Relaxed structures from a DFT study of these cases:
- MoOF4 adsorbed on a full inhibitor layer of butanethiol (bound by BuSH → C4H9S* + ½ H2; 5.6 per nm²) on bare TiN(100)
- the reaction [C4H9S]* + MoOF4 → F* + [C4H9S]MoOF3* at a full inhibitor layer of butanethiol (bound by BuSH → C4H9S* + ½ H2; 5.6 per nm²) on bare TiN(100)
- the reaction MoOF4 → MoOF3* + F* at a full inhibitor layer of butanethiol (bound by BuSH → C4H9S* + ½ H2; 5.6 per nm²) on bare TiN(100)
- MoOF4 adsorbed on a full inhibitor layer of butanethiol (bound by BuSH → C4H9S* + ½ H2; 5.6 per nm²), less one molecule per cell, on bare TiN(100)
- the reaction MoOF4 → MoOF3* + F* at a full inhibitor layer of butanethiol (bound by BuSH → C4H9S* + ½ H2; 5.6 per nm²), less one molecule per cell, on bare TiN(100)
- the reaction [C4H9S]* + MoOF4 → F* + [C4H9S]MoOF3* at a full inhibitor layer of butanethiol (bound by BuSH → C4H9S* + ½ H2; 5.6 per nm²), less one molecule per cell, on bare TiN(100)
- the reaction MoOF4 → MoOF4* (between the inhibitors) at a full inhibitor layer of butanethiol (bound by BuSH → C4H9S* + ½ H2; 5.6 per nm²), less one molecule per cell, on bare TiN(100)

They can include metastable forms and reference structures, such as a clean host or a free molecule. Learned potentials proposed many of the starting structures, and made any amorphous part.

A slab (C36F4H81MoN80OS9Ti80, net moment 0.6 μB), relaxed in r2SCAN+rVV10 with the first 80 atoms held:
292
Lattice="13.3585 0 0 0 13.3585 0 0 0 30" pbc="T T F"
N 0 0 6
N 6.679 0 6
Ti 4.676 0.668 6
Ti 11.355 0.668 6
N 2.672 1.336 6
N 9.351 1.336 6
Ti 0.668 2.004 6
Ti 7.347 2.004 6
N 5.343 2.672 6
N 12.023 2.672 6
Ti 3.34 3.34 6
Ti 10.019 3.34 6
N 1.336 4.008 6
N 8.015 4.008 6
Ti 6.011 4.676 6
Ti 12.691 4.676 6
N 4.008 5.343 6
N 10.687 5.343 6
Ti 2.004 6.011 6
Ti 8.683 6.011 6
N 0 6.679 6
N 6.679 6.679 6
Ti 4.676 7.347 6
Ti 11.355 7.347 6
N 2.672 8.015 6
N 9.351 8.015 6
Ti 0.668 8.683 6
Ti 7.347 8.683 6
N 5.343 9.351 6
N 12.023 9.351 6
Ti 3.34 10.019 6
Ti 10.019 10.019 6
N 1.336 10.687 6
N 8.015 10.687 6
Ti 6.011 11.355 6
Ti 12.691 11.355 6
N 4.008 12.023 6
N 10.687 12.023 6
Ti 2.004 12.691 6
Ti 8.683 12.691 6
Ti 0 0 8.112
Ti 6.679 0 8.112
N 4.676 0.668 8.112
N 11.355 0.668 8.112
Ti 2.672 1.336 8.112
Ti 9.351 1.336 8.112
N 0.668 2.004 8.112
N 7.347 2.004 8.112
Ti 5.343 2.672 8.112
Ti 12.023 2.672 8.112
N 3.34 3.34 8.112
N 10.019 3.34 8.112
Ti 1.336 4.008 8.112
Ti 8.015 4.008 8.112
N 6.011 4.676 8.112
N 12.691 4.676 8.112
Ti 4.008 5.343 8.112
Ti 10.687 5.343 8.112
N 2.004 6.011 8.112
N 8.683 6.011 8.112
Ti 0 6.679 8.112
Ti 6.679 6.679 8.112
N 4.676 7.347 8.112
N 11.355 7.347 8.112
Ti 2.672 8.015 8.112
Ti 9.351 8.015 8.112
N 0.668 8.683 8.112
N 7.347 8.683 8.112
Ti 5.343 9.351 8.112
Ti 12.023 9.351 8.112
N 3.34 10.019 8.112
N 10.019 10.019 8.112
Ti 1.336 10.687 8.112
Ti 8.015 10.687 8.112
N 6.011 11.355 8.112
N 12.691 11.355 8.112
Ti 4.008 12.023 8.112
Ti 10.687 12.023 8.112
N 2.004 12.691 8.112
N 8.683 12.691 8.112
Ti 4.696 0.655 10.216
Ti 11.373 0.671 10.215
N 2.678 1.336 10.236
Ti 0.652 1.996 10.209
Ti 7.362 2.022 10.239
Ti 10.022 3.32 10.245
Ti 5.996 4.66 10.245
Ti 12.699 4.685 10.22
N 10.68 5.347 10.239
Ti 1.981 6.004 10.239
Ti 8.662 6.025 10.209
Ti 4.682 7.335 10.24
Ti 11.337 7.373 10.22
Ti 0.678 8.689 10.222
Ti 7.329 8.679 10.237
Ti 3.333 10.001 10.232
Ti 10.024 10.034 10.22
Ti 12.676 11.345 10.231
Ti 6.027 11.357 10.223
Ti 2.019 12.666 10.203
Ti 8.674 12.7 10.246
N 6.686 0.012 10.271
N 9.361 1.331 10.28
N 5.342 2.665 10.277
N 12.025 2.68 10.26
Ti 3.338 3.36 10.253
N 1.328 4 10.275
N 8.015 4.015 10.278
N 3.993 5.345 10.282
N 6.671 6.668 10.275
N 13.343 6.692 10.266
N 2.673 7.998 10.275
N 9.337 8.032 10.263
N 5.335 9.353 10.271
N 12.025 9.351 10.264
N 1.331 10.686 10.264
N 8.02 10.684 10.271
N 4.02 12.005 10.26
N 10.683 12.036 10.269
N 0.012 13.341 10.263
N 11.445 0.694 12.24
Ti 2.692 1.334 12.217
N 0.712 1.934 12.239
Ti 10.678 5.349 12.222
N 8.726 6.057 12.233
N 10.078 10.06 12.247
N 2.08 12.698 12.217
N 4.622 0.618 12.256
N 7.425 2.041 12.286
N 5.935 4.637 12.306
N 12.649 4.746 12.282
N 1.9 5.977 12.289
N 11.273 7.341 12.276
N 4.726 7.373 12.274
N 0.719 8.71 12.257
N 7.273 8.65 12.293
N 3.27 9.977 12.29
N 12.627 11.329 12.296
N 6.075 11.388 12.252
N 8.618 12.666 12.301
Ti 6.67 0.038 12.381
Ti 9.388 1.334 12.394
Ti 5.348 2.661 12.397
Ti 12.057 2.664 12.376
N 3.324 3.328 12.436
N 10.035 3.346 12.418
Ti 1.268 3.999 12.369
Ti 8.023 4.024 12.396
Ti 3.972 5.33 12.403
Ti 6.692 6.648 12.388
Ti 13.323 6.723 12.371
Ti 2.682 7.982 12.378
Ti 9.329 8.057 12.372
Ti 12.03 9.34 12.378
Ti 5.337 9.365 12.386
Ti 1.333 10.705 12.376
Ti 8.026 10.684 12.379
Ti 4.033 11.981 12.367
Ti 10.685 12.056 12.387
Ti 0.035 13.318 12.372
S 10.309 0.123 14.493
S 6.111 1.473 14.523
S 13.295 2.999 14.515
S 7.663 5.425 14.523
S 3.563 6.684 14.515
S 12.921 8.17 14.529
S 8.932 9.49 14.494
S 4.928 10.774 14.505
S 0.986 12.163 14.475
H 4.056 0.262 14.832
H 12.027 4.995 14.908
H 1.364 5.869 15.093
H 2.754 9.933 15.134
H 3.47 2.692 15.222
H 10.361 3.225 15.18
H 5.515 4.592 15.218
H 10.731 7.411 15.241
H 6.755 8.699 15.176
H 12.162 11.481 15.253
H 8.122 12.775 15.267
C 4.667 0.911 15.473
C 12.279 4.12 15.521
C 2.308 5.986 15.638
C 6.461 4.783 15.734
C 11.688 7.596 15.744
C 7.715 8.849 15.683
C 3.706 10.076 15.658
C 13.145 11.602 15.72
C 9.113 12.877 15.722
H 2.652 4.99 15.93
H 4.073 9.083 15.933
C 3.829 2.049 16.038
C 11.021 3.425 16.031
H 8.074 7.865 15.993
H 9.447 11.878 16.013
H 1.989 0.953 16.12
H 6.839 3.822 16.092
H 12.052 6.645 16.133
H 0.119 10.615 16.051
H 5.048 0.28 16.282
H 12.904 4.467 16.347
H 11.299 2.446 16.433
H 12.722 0.193 16.518
H 5.904 6.713 16.494
H 1.731 7.849 16.522
H 11.085 9.51 16.529
H 7.154 10.739 16.549
H 8.664 1.419 16.632
H 3.085 11.907 16.605
H 4.452 2.674 16.684
C 2.636 1.497 16.815
H 1.444 3.294 16.815
H 10.106 5.244 16.757
C 9.088 0.452 16.925
C 6.265 5.757 16.886
C 2.137 6.888 16.853
C 11.524 8.577 16.895
C 7.57 9.781 16.877
C 3.527 10.947 16.893
C 13.1 12.587 16.878
C 10.268 4.216 17.101
H 10.119 0.643 17.243
H 9.269 3.78 17.209
H 0.761 12.766 17.234
H 3.123 7.093 17.281
H 12.515 8.827 17.291
H 8.563 9.992 17.287
H 4.503 11.175 17.332
H 7.236 5.953 17.358
H 2.988 0.749 17.537
C 1.828 2.567 17.532
H 4.319 5.043 17.457
H 0.25 6.095 17.516
H 1.673 10.033 17.481
H 9.672 7.76 17.635
H 5.691 8.997 17.569
H 11.227 11.918 17.715
H 7.245 13.173 17.848
C 5.293 5.218 17.929
C 1.244 6.29 17.935
C 2.648 10.256 17.932
C 10.672 7.996 18.019
C 6.695 9.178 17.97
C 12.259 12.091 18.047
H 0.972 2.13 18.055
C 8.308 13.234 18.101
H 1.644 5.319 18.244
H 7.09 8.194 18.241
H 3.09 9.285 18.18
H 2.431 3.097 18.272
H 5.636 4.241 18.273
H 11.107 7.043 18.34
H 8.643 12.207 18.284
H 11.966 4.633 18.412
H 12.641 11.118 18.376
F 5.854 2.02 18.544
C 10.962 4.203 18.457
H 11.062 3.178 18.825
H 4.764 7.13 18.828
H 11.899 0.689 18.908
H 0.687 8.167 18.879
H 10.149 9.9 18.93
F 4.874 13.095 18.938
H 6.203 11.041 18.984
H 2.055 12.058 18.997
C 5.122 6.141 19.127
H 8.201 1.738 19.205
H 10.396 4.767 19.201
C 1.107 7.195 19.152
C 10.563 8.93 19.217
C 6.606 10.053 19.213
C 2.457 11.064 19.206
C 12.281 13.069 19.213
C 8.5 0.701 19.366
H 6.072 6.285 19.649
H 2.08 7.377 19.615
H 13.3 13.215 19.58
H 9.547 0.694 19.677
H 11.546 9.113 19.658
H 7.594 10.194 19.66
H 3.407 11.213 19.721
H 4.413 5.719 19.84
Mo 4.707 1.361 19.895
H 0.458 6.748 19.907
H 1.772 10.561 19.892
F 4.049 3.125 19.959
H 9.922 8.509 19.993
H 5.963 9.596 19.968
H 11.671 12.717 20.046
H 7.905 0.309 20.193
F 2.934 0.833 20.208
O 5.578 1.152 21.291

A slab (C36H81N80S9Ti80), relaxed in r2SCAN+rVV10 with the first 80 atoms held:
286
Lattice="13.3585 0 0 0 13.3585 0 0 0 27.5" pbc="T T F"
N 0 0 6
N 6.679 0 6
Ti 4.676 0.668 6
Ti 11.355 0.668 6
N 2.672 1.336 6
N 9.351 1.336 6
Ti 0.668 2.004 6
Ti 7.347 2.004 6
N 5.343 2.672 6
N 12.023 2.672 6
Ti 3.34 3.34 6
Ti 10.019 3.34 6
N 1.336 4.008 6
N 8.015 4.008 6
Ti 6.011 4.676 6
Ti 12.691 4.676 6
N 4.008 5.343 6
N 10.687 5.343 6
Ti 2.004 6.011 6
Ti 8.683 6.011 6
N 0 6.679 6
N 6.679 6.679 6
Ti 4.676 7.347 6
Ti 11.355 7.347 6
N 2.672 8.015 6
N 9.351 8.015 6
Ti 0.668 8.683 6
Ti 7.347 8.683 6
N 5.343 9.351 6
N 12.023 9.351 6
Ti 3.34 10.019 6
Ti 10.019 10.019 6
N 1.336 10.687 6
N 8.015 10.687 6
Ti 6.011 11.355 6
Ti 12.691 11.355 6
N 4.008 12.023 6
N 10.687 12.023 6
Ti 2.004 12.691 6
Ti 8.683 12.691 6
Ti 0 0 8.112
Ti 6.679 0 8.112
N 4.676 0.668 8.112
N 11.355 0.668 8.112
Ti 2.672 1.336 8.112
Ti 9.351 1.336 8.112
N 0.668 2.004 8.112
N 7.347 2.004 8.112
Ti 5.343 2.672 8.112
Ti 12.023 2.672 8.112
N 3.34 3.34 8.112
N 10.019 3.34 8.112
Ti 1.336 4.008 8.112
Ti 8.015 4.008 8.112
N 6.011 4.676 8.112
N 12.691 4.676 8.112
Ti 4.008 5.343 8.112
Ti 10.687 5.343 8.112
N 2.004 6.011 8.112
N 8.683 6.011 8.112
Ti 0 6.679 8.112
Ti 6.679 6.679 8.112
N 4.676 7.347 8.112
N 11.355 7.347 8.112
Ti 2.672 8.015 8.112
Ti 9.351 8.015 8.112
N 0.668 8.683 8.112
N 7.347 8.683 8.112
Ti 5.343 9.351 8.112
Ti 12.023 9.351 8.112
N 3.34 10.019 8.112
N 10.019 10.019 8.112
Ti 1.336 10.687 8.112
Ti 8.015 10.687 8.112
N 6.011 11.355 8.112
N 12.691 11.355 8.112
Ti 4.008 12.023 8.112
Ti 10.687 12.023 8.112
N 2.004 12.691 8.112
N 8.683 12.691 8.112
Ti 4.683 0.652 10.216
Ti 11.372 0.678 10.228
N 2.669 1.338 10.235
Ti 0.643 1.993 10.228
Ti 7.35 2.017 10.238
Ti 10.014 3.328 10.24
Ti 3.363 3.352 10.237
N 1.336 4.006 10.24
Ti 5.997 4.667 10.233
Ti 12.682 4.691 10.212
Ti 1.993 6.028 10.221
Ti 8.694 6.012 10.23
Ti 4.687 7.34 10.233
Ti 11.339 7.345 10.235
Ti 0.675 8.694 10.221
Ti 7.334 8.673 10.235
Ti 3.331 10.002 10.233
Ti 10.031 10.027 10.222
Ti 6.026 11.354 10.22
Ti 12.678 11.36 10.239
Ti 2.01 12.676 10.207
Ti 8.671 12.688 10.238
N 6.679 0.008 10.266
N 9.354 1.328 10.273
N 5.344 2.663 10.266
N 12.019 2.682 10.271
N 8.01 4.013 10.273
N 3.998 5.348 10.269
N 10.685 5.336 10.271
N 6.683 6.666 10.273
N 13.349 6.695 10.262
N 2.676 8.008 10.269
N 9.344 8.023 10.267
N 12.026 9.348 10.269
N 5.338 9.352 10.266
N 1.33 10.691 10.268
N 8.021 10.676 10.269
N 4.014 12.004 10.259
N 10.682 12.037 10.268
N 0.007 13.353 10.268
N 4.612 0.619 12.239
Ti 2.672 1.34 12.221
Ti 1.334 4.007 12.226
N 12.742 4.717 12.241
N 2.071 12.703 12.231
N 11.43 0.707 12.263
N 7.399 2.026 12.302
N 9.96 3.312 12.309
N 5.934 4.639 12.287
N 1.928 5.994 12.268
N 8.74 6.04 12.266
N 11.29 7.321 12.295
N 4.73 7.373 12.276
N 7.281 8.647 12.293
N 0.724 8.716 12.256
N 3.279 9.986 12.298
N 10.079 10.056 12.251
N 12.63 11.33 12.305
N 6.068 11.381 12.25
N 8.613 12.658 12.287
Ti 6.656 0.032 12.368
Ti 9.36 1.321 12.375
N 0.674 2.006 12.396
Ti 5.337 2.657 12.377
Ti 12.029 2.691 12.387
N 3.331 3.337 12.425
Ti 8.011 4.023 12.383
Ti 3.988 5.347 12.382
Ti 10.71 5.312 12.374
Ti 6.692 6.651 12.372
Ti 13.341 6.726 12.37
Ti 2.688 7.986 12.367
Ti 9.344 8.034 12.374
Ti 12.035 9.338 12.373
Ti 5.338 9.367 12.382
Ti 1.323 10.716 12.366
Ti 8.03 10.667 12.368
Ti 4.027 11.975 12.351
Ti 10.686 12.055 12.374
Ti 0.032 13.35 12.384
S 10.225 0.114 14.498
S 6.003 1.444 14.532
S 11.688 4.065 14.541
S 7.606 5.382 14.529
S 3.568 6.682 14.523
S 12.934 8.143 14.526
S 8.963 9.429 14.501
S 4.996 10.758 14.522
S 0.924 12.228 14.513
H 3.903 0.273 14.708
H 8.091 12.492 15.034
H 1.37 5.833 15.099
H 10.754 7.303 15.139
H 3.29 2.63 15.222
H 9.534 3.215 15.207
H 5.42 4.581 15.163
H 6.806 8.592 15.195
H 12.291 11.072 15.248
H 2.869 9.916 15.323
C 4.516 0.866 15.401
C 2.315 5.969 15.639
C 8.972 12.786 15.617
C 10.484 3.382 15.726
C 6.372 4.71 15.688
C 11.7 7.453 15.671
C 7.774 8.732 15.688
C 12.947 11.834 15.683
C 3.863 10.051 15.762
H 12.36 12.747 15.782
H 2.672 4.981 15.945
C 3.688 1.983 16.018
H 10.861 2.405 16.037
H 6.715 3.716 15.985
H 12.064 6.467 15.963
H 8.144 7.741 15.96
H 4.246 9.056 16.005
H 9.394 11.87 16.039
H 4.848 0.169 16.173
H 1.946 0.747 16.25
H 8.248 1.344 16.237
H 1.707 7.828 16.511
H 4.33 2.623 16.633
H 1.194 3.11 16.65
H 9.887 5.258 16.574
H 5.809 6.583 16.566
H 11.047 9.289 16.567
H 7.155 10.561 16.616
C 8.581 0.413 16.704
H 3.207 11.824 16.778
C 2.546 1.427 16.864
C 10.29 4.301 16.921
C 6.208 5.619 16.895
C 2.117 6.871 16.851
C 11.507 8.348 16.886
C 7.639 9.626 16.911
H 6.697 12.784 16.945
H 0.455 10.346 16.952
C 3.797 10.93 17.005
C 0.119 11.383 17.034
H 9.458 0.657 17.314
H 7.193 5.816 17.331
H 3.095 7.089 17.296
H 12.487 8.6 17.305
H 8.637 9.89 17.28
H 4.806 11.281 17.257
H 0.997 11.982 17.3
C 1.66 2.518 17.443
H 11.266 4.512 17.376
H 8.385 3.5 17.512
H 4.303 4.848 17.534
H 0.226 6.049 17.474
H 9.672 7.447 17.556
C 7.466 13.227 17.589
H 11.984 0.272 17.732
H 2.969 0.821 17.674
H 5.859 8.683 17.652
H 6.393 1.725 17.849
H 11.472 11.131 17.783
C 1.208 6.264 17.912
H 2.249 9.762 17.942
C 9.36 3.702 17.97
C 5.296 5.022 17.963
C 10.659 7.686 17.966
C 6.849 8.96 18.031
H 0.859 2.102 18.057
H 2.243 3.199 18.069
C 12.426 11.536 18.135
H 1.616 5.3 18.229
H 11.112 6.727 18.235
C 3.21 10.207 18.212
H 7.852 12.409 18.205
H 9.751 2.728 18.284
H 5.681 4.038 18.259
H 7.338 8.019 18.306
C 6.833 0.937 18.468
H 3.863 9.368 18.48
C 12.239 12.983 18.576
H 0.632 8.139 18.849
H 8.785 5.571 18.916
H 4.782 6.897 18.931
H 13.157 0.014 19.024
H 10.051 9.502 18.995
H 6.198 10.776 19.024
H 12.714 10.929 19
H 6.04 0.525 19.097
H 7.571 1.405 19.124
C 1.051 7.168 19.128
C 9.179 4.59 19.194
C 5.175 5.912 19.195
C 10.505 8.535 19.22
H 2.344 11.943 19.185
C 6.702 9.837 19.265
H 11.44 13.076 19.315
C 3.033 11.125 19.414
H 2.019 7.355 19.602
H 10.131 4.755 19.706
H 6.15 6.064 19.664
H 11.476 8.729 19.682
H 7.679 10.086 19.688
H 3.985 11.571 19.712
H 8.486 4.143 19.91
H 4.508 5.475 19.941
H 0.391 6.725 19.877
H 9.875 8.036 19.961
H 6.12 9.337 20.043
H 2.635 10.585 20.275

A slab (C36F4H81MoN80OS9Ti80), relaxed in r2SCAN+rVV10 with the first 80 atoms held:
292
Lattice="13.3585 0 0 0 13.3585 0 0 0 30" pbc="T T F"
N 0 0 6
N 6.679 0 6
Ti 4.676 0.668 6
Ti 11.355 0.668 6
N 2.672 1.336 6
N 9.351 1.336 6
Ti 0.668 2.004 6
Ti 7.347 2.004 6
N 5.343 2.672 6
N 12.023 2.672 6
Ti 3.34 3.34 6
Ti 10.019 3.34 6
N 1.336 4.008 6
N 8.015 4.008 6
Ti 6.011 4.676 6
Ti 12.691 4.676 6
N 4.008 5.343 6
N 10.687 5.343 6
Ti 2.004 6.011 6
Ti 8.683 6.011 6
N 0 6.679 6
N 6.679 6.679 6
Ti 4.676 7.347 6
Ti 11.355 7.347 6
N 2.672 8.015 6
N 9.351 8.015 6
Ti 0.668 8.683 6
Ti 7.347 8.683 6
N 5.343 9.351 6
N 12.023 9.351 6
Ti 3.34 10.019 6
Ti 10.019 10.019 6
N 1.336 10.687 6
N 8.015 10.687 6
Ti 6.011 11.355 6
Ti 12.691 11.355 6
N 4.008 12.023 6
N 10.687 12.023 6
Ti 2.004 12.691 6
Ti 8.683 12.691 6
Ti 0 0 8.112
Ti 6.679 0 8.112
N 4.676 0.668 8.112
N 11.355 0.668 8.112
Ti 2.672 1.336 8.112
Ti 9.351 1.336 8.112
N 0.668 2.004 8.112
N 7.347 2.004 8.112
Ti 5.343 2.672 8.112
Ti 12.023 2.672 8.112
N 3.34 3.34 8.112
N 10.019 3.34 8.112
Ti 1.336 4.008 8.112
Ti 8.015 4.008 8.112
N 6.011 4.676 8.112
N 12.691 4.676 8.112
Ti 4.008 5.343 8.112
Ti 10.687 5.343 8.112
N 2.004 6.011 8.112
N 8.683 6.011 8.112
Ti 0 6.679 8.112
Ti 6.679 6.679 8.112
N 4.676 7.347 8.112
N 11.355 7.347 8.112
Ti 2.672 8.015 8.112
Ti 9.351 8.015 8.112
N 0.668 8.683 8.112
N 7.347 8.683 8.112
Ti 5.343 9.351 8.112
Ti 12.023 9.351 8.112
N 3.34 10.019 8.112
N 10.019 10.019 8.112
Ti 1.336 10.687 8.112
Ti 8.015 10.687 8.112
N 6.011 11.355 8.112
N 12.691 11.355 8.112
Ti 4.008 12.023 8.112
Ti 10.687 12.023 8.112
N 2.004 12.691 8.112
N 8.683 12.691 8.112
Ti 4.663 0.662 10.225
Ti 11.377 0.695 10.236
Ti 0.659 2.003 10.245
Ti 7.36 2.012 10.224
Ti 3.337 3.332 10.233
Ti 10.032 3.315 10.246
N 1.34 4.007 10.246
Ti 5.99 4.665 10.238
Ti 12.692 4.654 10.231
N 10.688 5.335 10.249
Ti 1.987 6.011 10.233
Ti 8.684 6.015 10.217
Ti 4.682 7.348 10.221
Ti 11.343 7.348 10.232
Ti 0.676 8.691 10.22
Ti 7.332 8.674 10.231
Ti 3.323 10.007 10.23
Ti 10.028 10.025 10.22
Ti 6.027 11.36 10.219
Ti 12.676 11.354 10.242
Ti 2.017 12.702 10.219
Ti 8.677 12.687 10.238
N 6.677 0.009 10.264
N 2.669 1.34 10.254
N 9.357 1.324 10.268
N 5.344 2.663 10.272
N 12.029 2.677 10.271
N 8.015 4.013 10.268
N 3.995 5.345 10.276
N 6.678 6.665 10.266
N 13.346 6.683 10.267
N 2.672 8.005 10.266
N 9.342 8.023 10.263
N 12.025 9.347 10.267
N 5.336 9.356 10.264
N 1.329 10.697 10.267
N 8.019 10.677 10.265
N 4.014 12.008 10.263
N 10.684 12.036 10.272
N 0.007 13.35 10.285
N 11.409 0.695 12.237
N 8.734 6.043 12.245
N 6.074 11.384 12.243
N 2.071 12.709 12.229
N 4.631 0.624 12.265
N 0.685 1.993 12.298
N 7.41 2.041 12.25
N 3.362 3.344 12.327
N 9.979 3.302 12.312
Ti 1.332 4.009 12.333
N 5.937 4.64 12.301
N 12.701 4.704 12.287
Ti 10.69 5.324 12.287
N 1.932 6.003 12.277
N 11.282 7.325 12.286
N 4.727 7.37 12.254
N 7.275 8.647 12.288
N 0.719 8.713 12.262
N 3.27 9.985 12.288
N 10.073 10.049 12.255
N 12.612 11.329 12.298
N 8.604 12.654 12.282
Ti 6.684 0.034 12.381
Ti 9.376 1.318 12.372
Ti 5.343 2.652 12.367
Ti 7.996 4.027 12.373
Ti 3.996 5.372 12.381
Ti 6.696 6.648 12.37
Ti 13.346 6.727 12.37
Ti 2.684 7.991 12.384
Ti 9.337 8.04 12.372
Ti 12.028 9.328 12.376
Ti 5.333 9.358 12.372
Ti 1.323 10.698 12.385
Ti 8.022 10.664 12.367
Ti 4.034 11.987 12.359
Ti 10.673 12.039 12.39
Ti 0.014 13.34 12.403
Ti 2.696 1.319 12.495
Ti 12.056 2.709 12.735
F 2.654 1.364 14.291
F 12.556 1.615 14.434
O 1.51 3.965 14.402
S 10.191 0.044 14.516
S 6.314 1.432 14.522
S 7.625 5.411 14.512
S 3.611 6.843 14.541
S 12.948 8.107 14.532
S 8.936 9.422 14.507
S 4.965 10.767 14.481
S 0.949 12.064 14.486
S 11.399 4.243 14.656
H 12.125 11.254 15.139
H 4.34 0.265 15.235
Mo 0.182 3.204 15.176
H 5.435 4.654 15.186
H 10.792 7.277 15.248
H 6.762 8.589 15.159
H 2.795 10.009 15.217
H 7.998 12.593 15.164
H 1.433 6.198 15.348
H 9.358 3.273 15.388
C 5.273 0.542 15.725
C 6.399 4.77 15.694
C 11.75 7.463 15.746
C 7.716 8.747 15.676
C 3.758 10.187 15.708
C 13.072 11.436 15.66
C 8.96 12.729 15.67
C 2.418 6.283 15.806
C 10.303 3.475 15.903
H 5.823 12.977 15.91
H 6.728 3.773 15.995
H 8.085 7.764 15.978
H 0.078 10.468 16.012
H 9.32 11.738 15.953
H 2.728 5.284 16.119
H 12.139 6.501 16.09
H 4.12 9.224 16.072
H 10.738 2.508 16.174
F 0.679 1.832 16.362
H 3.896 3.012 16.41
H 12.458 13.342 16.426
H 2.939 1.561 16.526
H 3.195 12.124 16.452
H 8.335 1.204 16.608
H 5.861 6.655 16.565
H 11.159 9.361 16.564
H 7.098 10.606 16.552
H 1.95 8.187 16.677
F 13.35 4.245 16.758
H 9.68 5.329 16.769
C 3.62 11.193 16.842
C 12.895 12.417 16.809
C 8.83 0.269 16.895
C 6.273 5.696 16.894
C 11.579 8.415 16.92
C 7.543 9.661 16.88
C 4.988 1.26 17.042
C 3.73 2.119 17.026
C 2.354 7.222 17
C 10.114 4.383 17.105
H 9.834 0.536 17.244
H 4.618 11.437 17.227
H 0.519 12.692 17.205
H 7.273 5.901 17.295
H 12.564 8.642 17.343
H 8.53 9.901 17.29
H 5.862 1.841 17.36
H 3.366 7.411 17.379
H 11.091 4.609 17.54
H 11.034 11.624 17.548
H 4.398 4.916 17.591
H 9.698 7.612 17.591
H 5.702 8.783 17.565
H 1.759 10.439 17.61
H 8.232 3.539 17.724
H 0.488 6.441 17.727
H 7.073 12.676 17.699
H 4.855 0.481 17.806
C 12.032 11.863 17.935
C 5.4 5.099 17.989
C 10.688 7.828 18.011
C 6.688 9.031 17.974
C 2.758 10.684 17.989
C 8.075 12.96 18.038
C 1.488 6.648 18.118
C 9.217 3.745 18.159
H 5.799 4.114 18.26
H 11.099 6.864 18.329
H 7.138 8.079 18.273
H 12.453 10.916 18.291
H 8.581 12.024 18.298
C 3.245 2.496 18.419
H 9.63 2.774 18.447
H 2.368 3.145 18.365
H 1.89 5.674 18.419
H 3.176 9.747 18.372
H 11.523 0.443 18.77
H 2.226 12.641 18.753
H 10.132 9.713 18.941
H 6.047 10.867 18.946
H 2.952 1.599 18.971
H 4.013 3.004 19.007
H 4.879 6.946 19.006
H 7.445 1.411 19.062
H 8.674 5.609 19.13
H 0.961 8.532 19.063
C 2.646 11.7 19.116
C 11.919 12.837 19.1
C 5.3 5.965 19.237
C 10.545 8.74 19.221
C 6.524 9.918 19.201
C 7.965 0.475 19.28
C 1.393 7.564 19.33
C 9.068 4.624 19.393
H 3.629 11.921 19.542
H 12.9 13.028 19.542
H 8.954 0.726 19.671
H 6.282 6.127 19.688
H 11.515 8.921 19.691
H 7.493 10.147 19.652
H 2.379 7.755 19.763
H 10.034 4.777 19.88
H 2.007 11.336 19.924
H 11.263 12.454 19.885
H 4.66 5.498 19.988
H 9.886 8.301 19.973
H 5.91 9.429 19.96
H 8.391 4.175 20.123
H 0.768 7.123 20.109
H 7.413 13.323 20.072
